Relaxed structures: P4/mmm FePd(101) on I4/mcm Zr2Ni(110)

2 cells of FePd(101) on 1 of Zr2Ni(110), with [11-1] along [001]; the film is strained by −1.2% and −2.6% in the plane and +2.1% along its normal. The learned potential PET-MAD placed the film on the substrate, for up to three pairs of terminations. DFT then relaxed up to 6 Å on each side of the interface, with the rest of the substrate held and the rest of the film rigid, and the same atoms of each slab alone.

The interface (12 Fe, 6 Ni, 12 Pd and 12 Zr atoms), relaxed in r2SCAN+rVV10:
42
Lattice="5.235 0 0 2.6175 4.5614 0 0 0 40.32" pbc="T T F"
Zr 5.233 2.284 7.453
Ni 1.305 0.001 8.092
Ni 3.921 0.004 8.093
Zr 2.616 2.281 8.928
Zr 5.23 0.789 10.344
Zr 5.229 3.772 10.347
Zr 2.617 2.283 11.875
Ni 1.309 0 12.67
Ni 3.926 0 12.67
Zr 5.235 2.281 13.453
Zr 2.63 0.791 14.944
Zr 2.617 3.767 14.948
Zr 5.242 2.267 16.46
Ni 3.932 4.539 17.224
Ni 6.542 4.54 17.221
Zr 2.621 2.242 18.072
Zr 5.222 0.727 19.411
Zr 5.218 3.728 19.435
Fe 2.689 2.354 20.969
Pd 3.895 0.028 21.773
Pd 5.34 2.233 21.826
Fe 3.877 4.48 21.775
Pd 2.418 0.893 23.877
Pd 3.771 3.118 23.922
Fe 5.051 0.844 24.047
Fe 6.391 3.168 24.026
Fe 5.074 3.925 26.133
Pd 1.157 1.635 26.17
Fe 3.767 1.634 26.17
Pd 2.471 3.908 26.183
Fe 1.157 0.123 28.375
Pd 3.775 0.123 28.375
Fe 2.466 2.404 28.375
Pd 5.084 2.404 28.375
Pd 2.421 0.909 30.607
Fe 5.038 0.909 30.607
Pd 3.73 3.19 30.607
Fe 6.347 3.19 30.607
Pd 1.067 1.696 32.838
Fe 3.685 1.696 32.838
Pd 2.376 3.977 32.838
Fe 4.993 3.977 32.838

The strained slab of P4/mmm FePd(101) alone (12 Fe and 12 Pd atoms), relaxed in r2SCAN+rVV10:
24
Lattice="5.235 0 0 2.6175 4.5614 0 0 0 25.6" pbc="T T F"
Pd 5.134 2.24 7.287
Pd 6.442 4.521 7.287
Fe 2.486 2.263 7.363
Fe 3.795 4.543 7.363
Pd 2.455 0.767 9.501
Fe 5.071 0.771 9.476
Pd 3.764 3.048 9.501
Fe 6.38 3.051 9.476
Pd 1.151 1.542 11.708
Fe 3.774 1.535 11.696
Pd 2.459 3.823 11.708
Fe 5.083 3.816 11.696
Fe 1.117 0.048 13.916
Pd 3.735 0.048 13.916
Fe 2.426 2.329 13.916
Pd 5.043 2.329 13.916
Pd 2.381 0.835 16.147
Fe 4.998 0.835 16.147
Pd 3.689 3.115 16.147
Fe 6.307 3.115 16.147
Pd 1.027 1.621 18.379
Fe 3.644 1.621 18.379
Pd 2.335 3.902 18.379
Fe 4.953 3.902 18.379

The interface (12 Fe, 6 Ni, 12 Pd and 12 Zr atoms), relaxed in r2SCAN+rVV10:
42
Lattice="5.235 0 0 2.6175 4.5614 0 0 0 38.4" pbc="T T F"
Zr 5.233 0.874 6.776
Zr 5.235 3.708 6.797
Zr 2.616 2.288 7.947
Ni 1.307 0.007 8.892
Ni 3.927 0.006 8.893
Zr 5.233 2.284 9.667
Zr 2.614 0.785 11.173
Zr 2.616 3.777 11.173
Zr 5.235 2.281 12.689
Ni 1.309 0 13.473
Ni 3.926 0 13.473
Zr 2.614 2.28 14.243
Zr 5.233 0.742 15.763
Zr 5.227 3.802 15.751
Zr 2.619 2.307 17.268
Ni 1.326 0.039 18.305
Ni 3.884 0.01 18.276
Zr 5.234 2.269 18.431
Fe 2.61 3.889 20.32
Pd 3.836 1.565 20.533
Fe 1.308 1.48 20.596
Pd 5.25 3.826 20.583
Pd 1.167 0.095 22.729
Pd 2.459 2.409 22.722
Fe 3.795 0.122 22.799
Fe 5.074 2.381 22.789
Fe 2.496 0.873 24.937
Pd 5.122 0.865 24.976
Fe 3.814 3.146 24.951
Pd 6.426 3.152 24.974
Fe 1.176 1.649 27.17
Pd 3.794 1.649 27.17
Fe 2.485 3.929 27.17
Pd 5.103 3.929 27.17
Pd 1.131 0.154 29.401
Fe 3.748 0.154 29.401
Pd 2.44 2.435 29.401
Fe 5.057 2.435 29.401
Fe 2.395 0.941 31.633
Pd 5.012 0.941 31.633
Fe 3.703 3.222 31.633
Pd 6.321 3.222 31.633
